Relaxed structures: Fd-3m Ge(110) on Pnma SrSnO3(001)

2 cells of Ge(110) on 1 of SrSnO3(001), with [001] along [100]; the film is strained by +1.1% and +1.0% in the plane and −0.5% along its normal. The learned potential PET-MAD placed the film on the substrate, for up to three pairs of terminations. DFT then relaxed up to 6 Å on each side of the interface, with the rest of the substrate held and the rest of the film rigid, and the same atoms of each slab alone.

The interface (Ge44H4O42Sn14Sr14), relaxed in r2SCAN+rVV10:
118
Lattice="5.7189 0 0 0 8.081 0 0 0 56" pbc="T T F"
O 1.72 4.113 7.052
O 1.72 8.008 7.052
O 5.391 2.02 7.629
Sr 2.829 2.022 7.769
Sr 2.865 6.062 7.971
Sn 0.104 0.051 8.136
Sn 0.104 3.989 8.136
O 5.427 6.061 8.228
O 4.044 0.218 9.19
O 4.045 3.822 9.191
O 1.123 0.256 9.858
O 1.123 3.783 9.857
O 2.738 6.06 10.503
Sn 2.858 -0.001 10.898
Sn 2.857 4.04 10.898
Sr 0.133 6.061 10.948
Sr 5.521 2.021 10.951
O 2.976 2.02 11.285
O 4.475 4.323 12.156
O 4.475 7.799 12.156
O 1.615 4.323 12.531
O 1.615 7.799 12.531
O 0.071 2.02 13.393
Sr 3.007 6.061 13.744
Sn 0 0 13.773
Sr 2.712 2.02 13.802
Sn 0 4.04 13.773
O 5.648 6.061 14.153
O 4.103 0.282 15.015
O 4.103 3.758 15.015
O 1.244 0.282 15.39
O 1.244 3.758 15.39
O 2.789 6.061 16.252
Sn 2.859 0 16.632
Sr 5.571 2.02 16.603
Sn 2.859 4.04 16.632
Sr 0.148 6.061 16.661
O 2.93 2.02 17.012
O 4.475 4.323 17.874
O 4.475 7.799 17.874
O 1.615 4.323 18.249
O 1.615 7.799 18.249
O 0.071 2.02 19.111
Sn 0 0 19.491
Sr 2.712 2.02 19.52
Sn 0 4.04 19.491
Sr 3.007 6.061 19.462
O 5.648 6.061 19.872
O 4.103 0.282 20.733
O 4.103 3.758 20.733
O 1.244 0.282 21.1
O 1.267 3.756 21.052
O 2.717 6.085 21.998
Sr 5.599 2.049 22.268
Sn 2.85 4.052 22.332
Sn 2.85 0 22.358
Sr 0.112 6.05 22.383
O 2.976 2.01 22.613
O 4.397 4.432 23.665
O 4.401 7.638 23.723
O 1.504 4.199 23.846
O 1.495 7.974 23.988
O 5.244 2.004 24.674
Sr 2.752 2.032 25.006
Sr 2.863 6.039 25.008
Sn 5.587 0.162 25.364
Sn 5.586 3.938 25.369
O 0.458 6.445 26.169
O 3.462 3.965 26.313
O 3.701 0.03 26.358
Ge 1.113 1.72 27.701
Ge 2.494 3.868 27.815
Ge 1.267 6.085 27.829
Ge 2.813 8.06 27.957
Ge 4.101 3.886 29.737
Ge 5.584 1.893 29.797
Ge 5.527 5.919 29.795
Ge 4.207 7.959 29.915
Ge 1.297 1.919 31.789
Ge 2.737 3.913 31.78
Ge 1.29 5.908 31.774
Ge 2.676 7.954 31.812
Ge 5.569 1.891 33.778
Ge 4.151 3.911 33.778
Ge 5.569 5.931 33.778
Ge 4.151 7.951 33.778
Ge 1.291 1.89 35.769
Ge 2.71 3.911 35.769
Ge 1.291 5.931 35.769
Ge 2.71 7.951 35.769
Ge 5.569 1.891 37.76
Ge 4.151 3.911 37.759
Ge 5.569 5.931 37.76
Ge 4.151 7.951 37.759
Ge 1.291 1.89 39.75
Ge 2.71 3.911 39.75
Ge 1.291 5.931 39.75
Ge 2.71 7.951 39.75
Ge 5.569 1.891 41.741
Ge 4.151 3.911 41.741
Ge 5.569 5.931 41.741
Ge 4.151 7.951 41.741
Ge 1.291 1.894 43.73
Ge 2.712 3.914 43.731
Ge 1.291 5.934 43.73
Ge 2.712 7.954 43.731
Ge 5.569 1.895 45.72
Ge 4.155 3.916 45.719
Ge 5.569 5.936 45.72
Ge 4.155 7.956 45.719
Ge 1.318 1.9 47.669
Ge 2.689 3.921 47.67
Ge 1.318 5.941 47.669
Ge 2.689 7.961 47.67
H 0.438 1.899 48.933
H 3.573 3.917 48.932
H 0.438 5.939 48.933
H 3.573 7.957 48.932

The strained slab of Fd-3m Ge(110) alone (Ge44H4), relaxed in r2SCAN+rVV10:
48
Lattice="5.7189 0 0 0 8.081 0 0 0 34.56" pbc="T T F"
Ge 1.073 1.944 6.583
Ge 1.072 5.984 6.582
Ge 2.294 3.965 7.343
Ge 2.293 8.004 7.344
Ge 5.606 1.942 8.817
Ge 5.607 5.983 8.817
Ge 4.182 3.963 8.855
Ge 4.182 8.003 8.856
Ge 1.281 1.941 10.848
Ge 1.281 5.981 10.848
Ge 2.705 3.961 10.864
Ge 2.705 8.001 10.864
Ge 5.575 1.938 12.856
Ge 4.156 3.957 12.856
Ge 5.575 5.978 12.856
Ge 4.156 7.998 12.856
Ge 1.297 1.937 14.847
Ge 2.715 3.958 14.847
Ge 1.297 5.978 14.847
Ge 2.715 7.998 14.847
Ge 5.575 1.938 16.837
Ge 4.156 3.957 16.837
Ge 5.575 5.978 16.837
Ge 4.156 7.998 16.837
Ge 1.297 1.937 18.828
Ge 2.715 3.958 18.828
Ge 1.297 5.978 18.828
Ge 2.715 7.998 18.828
Ge 5.575 1.938 20.819
Ge 4.156 3.957 20.819
Ge 5.575 5.978 20.819
Ge 4.156 7.998 20.819
Ge 1.297 1.94 22.808
Ge 2.718 3.96 22.809
Ge 1.297 5.981 22.808
Ge 2.718 8.001 22.809
Ge 5.574 1.942 24.798
Ge 4.16 3.962 24.797
Ge 5.574 5.983 24.798
Ge 4.16 8.003 24.797
Ge 1.324 1.947 26.747
Ge 2.695 3.968 26.748
Ge 1.324 5.987 26.747
Ge 2.695 8.008 26.748
H 0.443 1.945 28.011
H 3.579 3.964 28.01
H 0.443 5.986 28.011
H 3.579 8.004 28.01

The interface (Ge44H4O42Sn14Sr14), relaxed in r2SCAN+rVV10:
118
Lattice="5.7189 0 0 0 8.081 0 0 0 56" pbc="T T F"
O 3.877 4.15 6.932
O 1.741 7.946 7.034
O 0.167 2.074 7.697
Sr 2.769 2.086 7.83
Sr 2.857 6.077 8.025
Sn 5.439 4.011 8.122
Sn 0.165 0.056 8.162
O 5.6 6.061 8.368
O 4.072 0.272 9.143
O 1.373 3.887 9.432
O 4.222 3.526 9.607
O 1.148 0.187 9.904
O 2.856 6.059 10.552
Sn 2.881 0.006 10.936
Sn 2.849 4.03 10.95
Sr 5.653 2.052 10.97
Sr 0.142 6.07 10.978
O 2.812 2.007 11.361
O 4.475 4.323 12.196
O 4.475 7.799 12.196
O 1.615 4.323 12.571
O 1.615 7.799 12.571
O 0.071 2.02 13.432
Sn 0 0 13.813
Sr 2.712 2.02 13.842
Sn 0 4.04 13.813
Sr 3.007 6.061 13.784
O 5.648 6.061 14.193
O 4.103 0.282 15.055
O 4.103 3.758 15.055
O 1.244 0.282 15.43
O 1.244 3.758 15.43
O 2.789 6.061 16.291
Sr 5.571 2.02 16.643
Sn 2.859 0 16.672
Sn 2.859 4.04 16.672
Sr 0.148 6.061 16.701
O 2.93 2.02 17.052
O 4.475 4.323 17.914
O 4.475 7.799 17.914
O 1.615 4.323 18.289
O 1.615 7.799 18.289
O 0.071 2.02 19.151
Sn 0 0 19.531
Sn 0 4.04 19.531
Sr 3.007 6.061 19.502
Sr 2.712 2.02 19.56
O 5.648 6.061 19.911
O 4.103 0.282 20.773
O 4.103 3.758 20.773
O 1.258 0.282 21.104
O 1.235 3.763 21.152
O 2.714 6.036 21.989
Sr 5.567 1.994 22.252
Sn 2.847 4.049 22.42
Sr 0.115 6.054 22.406
Sn 2.857 8.064 22.37
O 2.93 2.034 22.702
O 4.406 7.677 23.663
O 4.35 4.539 23.818
O 1.555 7.873 23.908
O 1.53 4.226 24.043
O 5.221 2.059 24.637
Sr 2.77 1.958 25.193
Sr 2.837 6.13 25.231
Sn 5.662 0.126 25.265
Sn 5.679 3.898 25.324
O 0.527 5.679 26.235
O 3.381 0.052 26.517
O 1.063 2.785 26.72
Ge 4.101 4.046 27.85
Ge 4.416 0.085 27.986
Ge 5.601 5.968 27.97
Ge 0.009 2.252 28.115
Ge 2.881 0.042 29.911
Ge 2.826 4.068 29.935
Ge 1.464 6.096 29.869
Ge 1.467 2.047 30.024
Ge 4.288 0.019 31.916
Ge 5.689 2.045 31.942
Ge 4.311 4.09 31.895
Ge 0.015 6.105 31.877
Ge 2.856 0.034 33.896
Ge 1.437 2.054 33.896
Ge 2.856 4.075 33.896
Ge 1.437 6.095 33.896
Ge 4.297 0.034 35.887
Ge 5.715 2.055 35.887
Ge 4.297 4.075 35.887
Ge 5.715 6.095 35.887
Ge 2.856 0.034 37.877
Ge 1.437 2.054 37.877
Ge 2.856 4.075 37.877
Ge 1.437 6.095 37.877
Ge 4.297 0.034 39.868
Ge 5.715 2.055 39.868
Ge 4.297 4.075 39.868
Ge 5.715 6.095 39.868
Ge 2.856 0.034 41.859
Ge 1.437 2.054 41.859
Ge 2.856 4.075 41.859
Ge 1.437 6.095 41.859
Ge 4.297 0.037 43.848
Ge 5.717 2.057 43.849
Ge 4.297 4.078 43.848
Ge 5.717 6.098 43.849
Ge 2.856 0.039 45.838
Ge 1.441 2.059 45.837
Ge 2.856 4.08 45.838
Ge 1.441 6.1 45.837
Ge 4.324 0.044 47.787
Ge 5.695 2.064 47.788
Ge 4.324 4.084 47.787
Ge 5.695 6.105 47.788
H 0.86 2.061 49.05
H 0.86 6.101 49.05
H 3.443 0.042 49.051
H 3.443 4.083 49.051
